Relaxed surfaces of Ti3Be4C5 (R-3m)

Miller indices refer to the conventional cell with roughly a = 3.0 Å, c = 37.6 Å. A slab's termination, or an adsorbate's site, needn't be the most stable one. Unless it was free, the lattice is the bulk crystal's, which may come from another functional.

A (01-18) slab (20 Be, 25 C and 15 Ti atoms), relaxed in r2SCAN:
60
Lattice="3.0535 0 0 0 14.4264 0 0 0 25.5033" pbc="T T F"
Be 0 2.655 7.556
Be 1.527 8.361 7.709
C 1.527 1.787 7.844
C 0 7.481 7.993
Ti 0 0.232 8.077
C 1.527 13.145 8.138
Ti 1.527 5.943 8.216
C 0 4.378 8.264
C 1.527 10.076 8.408
Ti 0 11.64 8.36
Be 1.527 3.479 8.723
Be 0 9.181 8.88
Be 1.527 1.437 9.67
Be 0 7.134 9.826
C 0 0.511 10.15
C 1.527 6.189 10.29
Ti 1.527 13.35 10.313
Ti 0 4.596 10.446
C 0 11.839 10.426
C 1.527 3.064 10.585
Ti 1.527 10.299 10.605
C 0 8.748 10.734
Be 0 2.136 11.08
Be 1.527 7.838 11.236
Be 0 0.129 11.968
Be 1.527 5.823 12.117
C 1.527 13.644 12.46
C 0 4.903 12.611
Ti 0 12.058 12.593
Ti 1.527 3.336 12.752
C 1.527 10.549 12.752
C 0 1.768 12.893
Ti 0 9.04 12.911
C 1.527 7.453 13.043
Be 1.527 0.848 13.386
Be 0 6.542 13.535
Be 1.527 13.259 14.268
Be 0 4.535 14.423
C 0 12.349 14.769
C 1.527 3.607 14.918
Ti 1.527 10.799 14.898
Ti 0 2.075 15.057
C 0 9.258 15.077
C 1.527 0.482 15.213
Ti 1.527 7.747 15.191
C 0 6.16 15.354
Be 0 13.964 15.677
Be 1.527 5.234 15.833
Be 0 11.916 16.623
Be 1.527 3.192 16.78
Ti 0 9.458 17.144
C 1.527 11.021 17.095
C 0 2.293 17.239
Ti 1.527 0.728 17.287
Ti 0 6.439 17.426
C 1.527 7.952 17.365
C 0 13.616 17.51
C 1.527 4.884 17.659
Be 1.527 12.736 17.794
Be 0 4.016 17.947

A (0001) slab (4 Be, 5 C and 3 Ti atoms), relaxed in r2SCAN with the first 4 atoms held:
12
Lattice="3.0535 0 0 -1.5267 2.6444 0 0 0 25.9647" pbc="T T F"
Ti 1.527 0.881 11.705
C 0 1.763 13.017
Be 0 0 13.566
Be 0 1.763 14.887
Be 0 0 7.439
C 1.527 0.881 7.889
Ti 0 1.763 9.205
C 0 0 10.46
C 0 0 15.456
Ti 1.527 0.881 16.749
C 0 1.763 18.062
Be 0 0 18.52

A (0 1 -1 11) slab (20 Be, 25 C and 15 Ti atoms), relaxed in r2SCAN with the first 24 atoms held:
60
Lattice="3.0535 0 0 1.5267 15.8874 0 0 0 24.5835" pbc="T T F"
Be 3.053 6.462 10.431
C 1.527 2.343 10.597
Ti 3.053 3.909 10.69
C 1.527 5.475 10.784
Be 3.053 1.357 10.949
Be 1.527 15.122 11.54
C 3.053 7.943 11.572
Ti 1.527 9.52 11.675
C 3.053 11.046 11.738
Ti 1.527 12.572 11.801
Be 1.527 6.97 11.936
C 3.053 14.149 11.903
Be 1.527 4.848 12.526
C 3.053 0.73 12.692
Ti 1.527 2.295 12.785
C 3.053 3.861 12.878
Be 3.053 15.63 13.044
Be 3.053 13.508 13.634
C 1.527 6.329 13.667
Ti 3.053 7.906 13.769
C 1.527 9.432 13.832
Ti 3.053 10.958 13.895
Be 3.053 5.356 14.03
C 1.527 12.535 13.998
Be 3.053 2.383 7.544
C 3.053 11.337 7.464
Ti 1.527 12.808 7.554
C 3.053 14.35 7.556
C 1.527 1.502 7.71
Ti 1.527 15.807 7.707
Be 1.527 10.427 7.758
C 3.053 3.98 8.505
Be 1.527 7.929 8.514
Ti 1.527 5.505 8.673
C 3.053 7.05 8.675
Be 1.527 3.016 8.833
C 1.527 9.535 9.36
Be 1.527 0.87 9.46
Ti 3.053 11.149 9.585
C 1.527 12.686 9.647
Ti 3.053 14.187 9.734
Be 3.053 8.601 9.807
C 1.527 15.779 9.806
Be 3.053 3.223 14.657
C 3.053 14.987 14.789
Ti 3.053 0.67 14.895
C 1.527 2.284 15.093
Be 1.527 13.983 15.127
C 3.053 4.769 15.784
Ti 1.527 6.331 15.774
Be 1.527 11.824 15.76
Be 1.527 3.902 15.946
C 3.053 7.818 15.922
Ti 1.527 9.332 15.917
C 3.053 10.856 16.091
Be 1.527 1.413 16.714
C 1.527 13.333 16.883
Ti 3.053 14.909 16.903
C 3.053 0.499 16.988
Be 3.053 12.45 17.046

A (0 1 -1 14) slab (24 Be, 30 C and 18 Ti atoms), relaxed in r2SCAN:
72
Lattice="3.0535 0 0 0 17.6261 0 0 0 25.2067" pbc="T T F"
C 0 7.306 7.454
Be 1.527 6.369 7.635
Ti 1.527 8.747 7.724
C 0 17.568 7.694
C 0 10.265 7.913
Be 1.527 16.633 7.863
Ti 1.527 1.393 7.95
C 0 2.946 8.148
Be 1.527 3.816 8.082
Ti 1.527 11.679 8.24
Be 1.527 14.102 8.341
C 0 13.238 8.416
C 1.527 5.313 9.125
Be 0 4.326 9.447
C 1.527 15.605 9.382
Ti 0 6.865 9.543
Be 0 14.621 9.704
Be 0 2.125 9.83
C 1.527 8.386 9.793
Ti 0 17.171 9.759
C 1.527 1.104 10.043
Ti 0 9.854 10.066
Be 0 12.433 10.095
C 1.527 11.436 10.324
C 0 3.472 11.11
Be 1.527 2.452 11.367
Ti 1.527 5.001 11.418
C 0 13.796 11.388
Be 1.527 12.769 11.624
Be 1.527 0.269 11.69
C 0 6.514 11.664
Ti 1.527 15.327 11.663
Ti 1.527 8.01 11.908
C 0 16.863 11.921
Be 1.527 10.588 11.971
C 0 9.585 12.211
C 1.527 1.599 12.996
Be 0 0.596 13.236
Ti 0 3.174 13.299
C 1.527 11.948 13.285
C 1.527 4.67 13.543
Be 0 10.916 13.517
Ti 0 13.484 13.544
Be 0 16.042 13.582
Ti 0 6.183 13.789
Be 0 8.732 13.84
C 1.527 15.015 13.818
C 1.527 7.713 14.097
C 0 17.374 14.883
Ti 1.527 1.331 15.141
Be 1.527 16.377 15.112
C 0 10.08 15.164
C 0 2.798 15.414
Be 1.527 9.059 15.377
Ti 1.527 11.64 15.448
Be 1.527 14.19 15.502
Ti 1.527 4.319 15.663
Be 1.527 6.859 15.759
C 0 13.205 15.825
C 0 5.871 16.082
C 1.527 15.573 16.79
Be 0 14.709 16.866
Ti 0 17.132 16.967
Be 0 7.368 17.125
C 1.527 8.238 17.059
C 1.527 0.92 17.294
Ti 0 9.791 17.256
Be 0 12.178 17.343
Ti 0 2.437 17.482
C 1.527 11.243 17.513
Be 0 4.815 17.572
C 1.527 3.878 17.753
